Relaxed structures: Fm-3m TiC(100) on P6/mmm VB2(10-12)

2 cells of TiC(100) on 1 of VB2(10-12), with [011] along [1-210]; the film is strained by −2.2% and −2.4% in the plane and +1.3% along its normal. The learned potential PET-MAD placed the film on the substrate, for up to three pairs of terminations. DFT then relaxed up to 6 Å on each side of the interface, with the rest of the substrate held and the rest of the film rigid, and the same atoms of each slab alone.

The slab of P6/mmm VB2(10-12) alone (16 B and 8 V atoms), relaxed in r2SCAN+rVV10:
24
Lattice="2.9856 0 0 0 5.9825 0 0 0 23.04" pbc="T T F"
B 0.001 3.698 6.719
B 1.493 4.518 6.939
V 1.492 2.404 7.523
B 1.493 0.082 7.686
B 2.985 0.807 8.153
V 0.001 4.554 8.757
B 0 2.274 9.155
B 1.493 3.039 9.59
V 1.493 0.786 10.012
B 1.492 4.54 10.445
B 0 5.282 10.871
V 0 3.025 11.303
B 0 0.785 11.737
B 1.493 1.521 12.171
V 1.493 5.26 12.606
B 1.493 3.003 13.048
B 0 3.751 13.477
V 0 1.499 13.861
B 0 5.247 14.345
B 1.493 0.031 14.819
V 1.493 3.729 15.136
B 1.493 1.597 15.902
B 0 2.316 16.041
V 0 0.087 16.326

The strained slab of Fm-3m TiC(100) alone (12 C and 12 Ti atoms), relaxed in r2SCAN+rVV10:
24
Lattice="2.9856 0 0 0 5.9825 0 0 0 24" pbc="T T F"
C 0.001 2.691 6.503
C 0.001 5.682 6.503
Ti 1.494 1.196 6.611
Ti 1.494 4.187 6.611
C 1.494 1.196 8.713
Ti 0.001 2.691 8.75
C 1.494 4.187 8.713
Ti 0.001 5.682 8.75
Ti 1.494 1.195 10.915
C 0.001 2.691 10.899
Ti 1.494 4.186 10.915
C 0.001 5.682 10.899
C 1.495 1.194 13.098
Ti 0.001 2.692 13.086
C 1.495 4.185 13.098
Ti 0.001 5.683 13.086
Ti 1.496 1.197 15.252
C 0.001 2.69 15.273
Ti 1.496 4.188 15.252
C 0.001 5.681 15.273
Ti 0.001 2.691 17.368
Ti 0.001 5.682 17.368
C 1.495 1.195 17.479
C 1.495 4.186 17.479

The interface (16 B, 12 C, 12 Ti and 8 V atoms), relaxed in r2SCAN+rVV10:
48
Lattice="2.9856 0 0 0 5.9825 0 0 0 35.84" pbc="T T F"
V 2.985 0.031 6.848
B 2.985 3.776 7.13
B 1.491 4.508 7.308
V 1.492 2.353 8.044
B 1.492 0.064 8.366
B 2.985 0.824 8.813
V 0 4.548 9.316
B 2.985 2.311 9.705
B 1.492 3.057 10.131
V 1.492 0.797 10.563
B 1.492 4.539 10.999
B 0 5.271 11.431
V 2.985 3.027 11.878
B 2.985 0.788 12.296
B 1.492 1.53 12.736
V 1.492 5.271 13.146
B 1.492 3.021 13.605
B 2.985 3.786 14.014
V 2.985 1.544 14.462
B 2.985 5.262 14.91
B 1.492 5.958 15.424
V 1.492 3.756 15.725
B 1.492 1.477 16.154
B 2.985 2.274 16.645
C 2.985 3.782 17.393
C 2.985 0.957 18.042
Ti 1.492 5.452 17.969
Ti 1.492 2.398 18.296
C 1.492 5.379 20.193
Ti 2.985 0.894 20.31
C 1.492 2.422 20.315
Ti 2.985 3.923 20.395
C 2.985 0.915 22.455
Ti 1.492 2.406 22.497
C 2.985 3.915 22.456
Ti 1.492 5.414 22.487
Ti 2.984 0.922 24.647
Ti 2.984 3.914 24.647
C 1.493 2.416 24.66
C 1.493 5.407 24.66
C 2.984 0.92 26.835
Ti 1.493 2.419 26.813
C 2.984 3.912 26.835
Ti 1.493 5.41 26.813
Ti 2.985 0.922 28.93
Ti 2.985 3.913 28.93
C 1.493 2.417 29.041
C 1.493 5.408 29.041

The slab of P6/mmm VB2(10-12) alone (16 B and 8 V atoms), relaxed in r2SCAN+rVV10:
24
Lattice="2.9856 0 0 0 5.9825 0 0 0 23.04" pbc="T T F"
V 2.985 0.031 6.719
B 2.985 3.776 7.001
B 1.491 4.508 7.179
V 1.492 2.353 7.915
B 1.492 0.064 8.237
B 2.985 0.824 8.685
V 0 4.548 9.187
B 2.985 2.311 9.577
B 1.492 3.057 10.003
V 1.492 0.797 10.434
B 1.492 4.539 10.871
B 0 5.271 11.303
V 0 3.026 11.742
B 0 0.779 12.17
B 1.493 1.527 12.598
V 1.493 5.273 13.025
B 1.493 3.015 13.471
B 0 3.786 13.91
V 2.985 1.5 14.301
B 0 5.266 14.885
B 1.493 0.021 15.325
V 1.493 3.682 15.536
B 1.492 1.573 16.093
B 2.985 2.349 16.321
